Relaxed structures from a DFT study of the etch step HF(g) → F (on 1 Al) + H (on 1 N) (HF splitting its H-F bond, starting over Al and N) on bare AlN(10-10)

They can include metastable forms, forms that only their symmetry keeps from distorting, and reference structures, such as a clean host or a free molecule. Many lattices were held, and may come from another functional. Learned potentials proposed many of the starting structures, and made any amorphous part.

A slab (48 Al, 1 F, 1 H and 48 N atoms), relaxed in r2SCAN+rVV10 with the first 48 atoms held:
98
Lattice="10.556 0 0 -4.6852 8.7729 0 0 0 25" pbc="T T F"
N 8.3 0.931 6.001
N 0.482 2.393 6
N 3.22 3.856 6
N 5.958 5.318 6
N -1.861 6.78 6
N 0.877 8.242 6
Al 1.306 0.851 6.201
Al 4.044 2.313 6.201
Al 6.782 3.775 6.202
Al -1.037 5.237 6.201
Al 1.701 6.699 6.201
Al 4.439 8.161 6.201
Al 6.656 0.716 6.763
N 3.024 0.928 6.84
Al -1.162 2.178 6.763
N 5.762 2.39 6.84
Al 1.576 3.64 6.763
N -2.057 3.853 6.84
Al 4.313 5.102 6.763
N 0.681 5.315 6.84
Al -3.505 6.564 6.763
N 3.419 6.777 6.84
Al -0.767 8.026 6.763
N -4.399 8.239 6.84
N 6.92 0.221 8.64
N -0.898 1.683 8.64
N 1.84 3.146 8.64
N 4.577 4.608 8.64
N -3.241 6.07 8.64
N -0.503 7.532 8.64
Al -0.009 0.019 8.68
Al 2.728 1.482 8.68
Al 5.466 2.944 8.681
Al -2.352 4.406 8.681
Al 0.386 5.868 8.68
Al 3.124 7.33 8.68
Al 5.277 0.003 9.512
N 1.644 0.218 9.535
Al 8.015 1.465 9.512
N 4.381 1.68 9.535
Al 0.197 2.927 9.512
N 7.119 3.143 9.536
Al 2.934 4.389 9.512
N -0.699 4.605 9.535
Al 5.673 5.851 9.512
N 2.039 6.067 9.535
Al -2.146 7.314 9.512
N 4.777 7.529 9.535
Al 1.37 0.731 11.343
N 8.282 0.946 11.32
Al 4.112 2.197 11.343
N 0.472 2.412 11.319
Al 6.845 3.665 11.345
N 3.218 3.879 11.32
Al -0.981 5.133 11.335
N 5.96 5.344 11.326
Al 1.756 6.586 11.345
N -1.871 6.798 11.315
Al 4.498 8.04 11.343
N 0.854 8.254 11.325
Al 6.625 0.743 12.176
N 3.012 0.959 12.202
Al 9.373 2.203 12.161
N 5.756 2.419 12.217
Al 1.567 3.671 12.16
N -2.052 3.88 12.231
Al 4.307 5.142 12.176
N 0.656 5.326 12.23
Al -3.507 6.615 12.206
N 3.398 6.797 12.217
Al -0.808 8.056 12.206
N 6.137 8.266 12.201
N 6.919 0.19 14.015
N 9.652 1.651 13.99
N 1.87 3.133 13.99
N 4.604 4.591 14.015
N -3.212 6.073 14.018
N -0.521 7.509 14.017
Al 2.752 1.43 14.072
Al 5.485 2.911 14.096
Al 8.165 4.388 14.056
Al 0.423 5.89 14.055
Al 3.14 7.296 14.095
Al -4.665 8.743 14.071
Al 7.941 1.57 14.64
Al 0.202 2.919 14.643
Al 2.889 4.51 14.64
Al 5.193 0.108 14.656
Al 5.632 5.981 14.657
N 1.628 0.248 14.835
N 4.39 1.667 14.845
N 4.782 7.515 14.844
N 7.139 3.124 14.861
N -0.658 4.528 14.887
N 2.043 6.041 14.861
Al -2.204 7.424 14.951
H -0.844 4.878 15.833
F -1.828 6.728 16.449
